Relaxed structures from a DFT study of an As dangling bond (backed by two Ga and one As) near the interface of Al2O3 on As-terminated GaAs(001)

They can include metastable forms and reference structures, such as a clean host or a free molecule. Learned potentials proposed many of the starting structures, and made any amorphous part.

A reaction's end (Al56As56Ga48H5O78, net moment 1 μB), relaxed in HSE06:
243
Lattice="11.3358 0 0 0 11.3358 0 -0.0883 -0.3394 31.3893" pbc="T T T"
As 9.996 3.844 0.116
As 3.687 3.518 0.257
As 1.186 6.554 0.283
As 7.521 7.34 0.305
As 0.844 0.374 0.378
As 6.906 0.754 0.394
As 10.316 10.041 0.58
H 0.148 5.523 0.661
As 4.506 9.793 0.745
Ga 8.499 5.398 1.526
Ga 5.516 2.481 1.586
Ga 11.293 2.469 1.695
Ga 2.792 5.269 1.687
Ga 0.043 8.102 1.795
Ga 5.854 8.131 1.891
Ga 2.679 10.931 1.902
Ga 8.489 11.086 1.968
As 7.054 3.913 2.969
As 4.254 6.701 3.109
As 9.867 6.717 3.14
As 4.167 1.105 3.168
As 1.384 3.87 3.159
As 9.935 1.166 3.279
As 1.388 9.466 3.314
As 7.136 9.597 3.35
Ga 5.672 5.282 4.51
Ga 2.788 2.497 4.623
Ga 8.43 2.586 4.567
Ga 11.286 5.287 4.563
Ga 2.876 8.067 4.64
Ga 5.607 11.029 4.614
Ga 8.519 8.108 4.672
Ga 11.316 10.985 4.653
As 7.052 1.114 6
As 4.244 3.914 5.996
As 9.866 3.928 6.032
As 1.398 6.676 6.01
As 7.045 6.693 6.016
As 4.231 9.567 6.031
As 1.402 1.063 6.054
As 9.913 9.56 6.061
Ga 5.639 2.505 7.436
Ga 11.29 2.479 7.438
Ga 0.009 8.128 7.437
Ga 5.651 8.148 7.436
Ga 8.464 11.002 7.432
Ga 2.82 5.298 7.452
Ga 8.464 5.322 7.469
Ga 2.814 10.974 7.471
As 4.242 1.079 8.861
As 9.883 1.065 8.87
As 1.385 3.882 8.863
As 7.048 3.9 8.877
As 4.225 6.744 8.863
As 9.902 6.742 8.857
As 1.397 9.541 8.871
As 7.063 9.571 8.858
Ga 2.812 2.477 10.291
Ga 8.464 2.484 10.296
Ga 5.647 5.341 10.285
Ga 11.297 5.307 10.277
Ga 2.809 8.144 10.307
Ga 8.485 8.152 10.281
Ga 11.295 10.947 10.276
Ga 5.664 11.01 10.285
As 1.389 1.025 11.67
As 7.088 1.061 11.742
As 4.23 3.934 11.693
As 9.84 3.941 11.707
As 1.384 6.7 11.708
As 7.085 6.731 11.72
As 4.233 9.6 11.684
As 9.867 9.557 11.727
Ga 11.249 2.441 13.007
Ga 5.688 2.559 13.097
Ga 11.258 8.079 13.106
Ga 5.684 8.212 13.069
Ga 2.828 10.997 13.139
Ga 2.802 5.305 13.158
Ga 8.445 5.324 13.239
Ga 8.489 10.974 13.212
As 1.353 3.764 14.433
As 9.95 1.086 14.546
As 4.257 1.182 14.482
As 4.293 6.807 14.491
As 1.374 9.487 14.461
As 7.032 9.536 14.616
As 7.034 3.88 14.684
As 9.9 6.727 14.669
Ga 11.22 5.032 15.905
Ga 2.829 8.168 15.909
Ga 0.104 10.966 15.912
Ga 5.658 11.128 15.909
Ga 2.793 2.488 15.984
Ga 5.487 5.306 16.018
Ga 8.532 2.424 16.092
Ga 8.532 8.224 16.13
As 1.928 6.054 16.993
As 3.685 10.201 17.149
As 9.544 10.172 17.149
As 1.856 0.602 17.397
As 3.692 4.344 17.427
As 10.126 3.587 17.511
As 7.045 6.68 17.508
As 7.029 1.02 17.557
H 5.932 2.106 17.727
H 1.469 6.321 18.409
Al 8.695 5.205 18.592
Al 10.024 9.846 19.418
Al 4.225 10.256 19.499
O 9.728 6.112 19.696
Al 6.38 7.388 19.726
O 10.884 8.335 19.956
O 5.046 8.721 20.009
O 5.295 0.28 20.097
O 8.396 10.134 20.127
O 8.181 4.334 20.157
O 2.219 7.484 20.244
O 2.559 10.302 20.18
Al 7.261 0.129 20.283
O 2.721 1.982 20.283
Al 1.472 0.565 20.424
O 5.471 3.24 20.433
Al 1.173 9.072 20.401
O 0.051 10.652 20.421
O 5.113 6.252 20.46
O 8.252 1.6 20.569
Al 4.437 1.786 20.588
O 0.253 1.957 20.617
O 0.35 4.629 20.631
Al 3.928 7.548 20.71
Al 7.241 3.065 20.82
O 2.834 4.675 20.819
Al 1.543 5.903 20.8
O 7.729 7.749 20.793
Al 9.879 4.76 20.924
Al 9.577 7.424 20.916
Al 1.525 3.261 20.952
Al 4.585 4.69 21.141
Al 9.979 1.659 21.293
Al 7.861 9.242 21.859
O 9.686 3.269 22.067
O 9.592 8.902 22.148
O 7.198 10.924 22.122
O 9.727 6.059 22.171
O 1.048 9.05 22.174
O 1.77 0.618 22.295
O 4.406 1.685 22.359
O 3.758 7.721 22.443
Al 10.92 10.119 22.389
O 10.141 0.403 22.505
O 1.321 6.368 22.515
O 7.004 2.9 22.597
O 1.467 3.441 22.896
O 4.842 4.519 22.856
Al 3.399 0.389 23.032
Al 2.066 7.915 23.019
O 4.124 10.238 22.969
O 6.673 8.529 23.171
Al 4.932 8.811 23.275
Al 8.564 3.063 23.416
Al 5.451 2.596 23.457
Al 1.34 1.797 23.578
Al 1.302 5.058 23.702
Al 7.511 0.229 23.752
Al 9.523 5.942 23.892
O 8.638 1.552 24.23
O 11.187 10.319 24.196
O 6.026 0.933 24.402
O 8.48 4.516 24.357
Al 10.042 0.408 24.538
O 2.742 1.143 24.501
O 8.75 7.396 24.465
O -0.035 1.794 24.62
Al 4.597 5.051 24.585
O 11.087 5.374 24.642
O 2.756 5.596 24.581
O 8.645 10.422 24.573
O 2.048 8.477 24.673
Al 6.73 7.678 24.826
O 4.922 8.252 24.945
O 4.968 3.323 24.954
O 6.275 5.944 25.013
Al 9.112 8.895 25.345
Al 0.771 9.513 25.403
Al 7.485 4.901 25.82
Al 3.475 9.023 25.808
Al 5.629 0.369 26.049
O 4.259 10.608 25.966
Al 2.867 0.55 26.183
O 7.57 8.523 26.268
O 10.719 8.755 26.303
Al -0.019 1.975 26.4
Al 2.733 6.04 26.364
O 1.923 10.347 26.37
O 10.294 0.518 26.505
O 4.144 5.038 26.473
Al 10.816 5.143 26.469
O 8.974 5.603 26.603
Al 4.729 3.389 26.726
O 1.705 1.866 26.818
O 4.453 1.528 26.85
O 10.624 3.48 26.947
O 1.133 5.629 26.94
O 6.964 0.078 27.037
O 6.559 3.849 26.959
O 3.157 7.686 26.951
Al 7.71 8.419 27.998
Al 11.095 8.7 28.128
Al 10.31 0.316 28.277
O 3.719 3.168 28.41
Al 8.818 5.645 28.379
Al 1.765 2.392 28.547
O 7.428 6.742 28.492
O 10.545 5.518 28.616
O 9.391 8.631 28.643
O 11.173 1.794 28.707
Al 6.803 3.587 28.726
O 1.025 7.627 28.681
Al 2.959 7.722 28.742
O 0.195 10.359 28.652
Al 6.906 0.144 28.771
Al 4.43 1.412 28.768
Al 10.573 3.561 28.934
O 8.492 4.006 28.911
Al 1.049 5.758 28.873
O 5.096 -0.223 29.042
O 6.194 1.973 29.008
O 8.805 0.017 29.136
O 2.645 0.911 29.076
O 1.063 3.915 29.098
O 2.904 5.911 29.061
O 7.075 9.518 29.233
O 4.834 7.8 29.262
O 2.927 9.445 29.322
O 5.656 4.877 29.375
Al 1.746 10.758 29.538
Al 3.898 4.501 29.627
Al 6.094 6.587 29.725
Al 4.739 9.551 29.756
Al 8.743 9.754 30.004
H 7.813 1.469 31.313
H 8.831 2.443 31.332
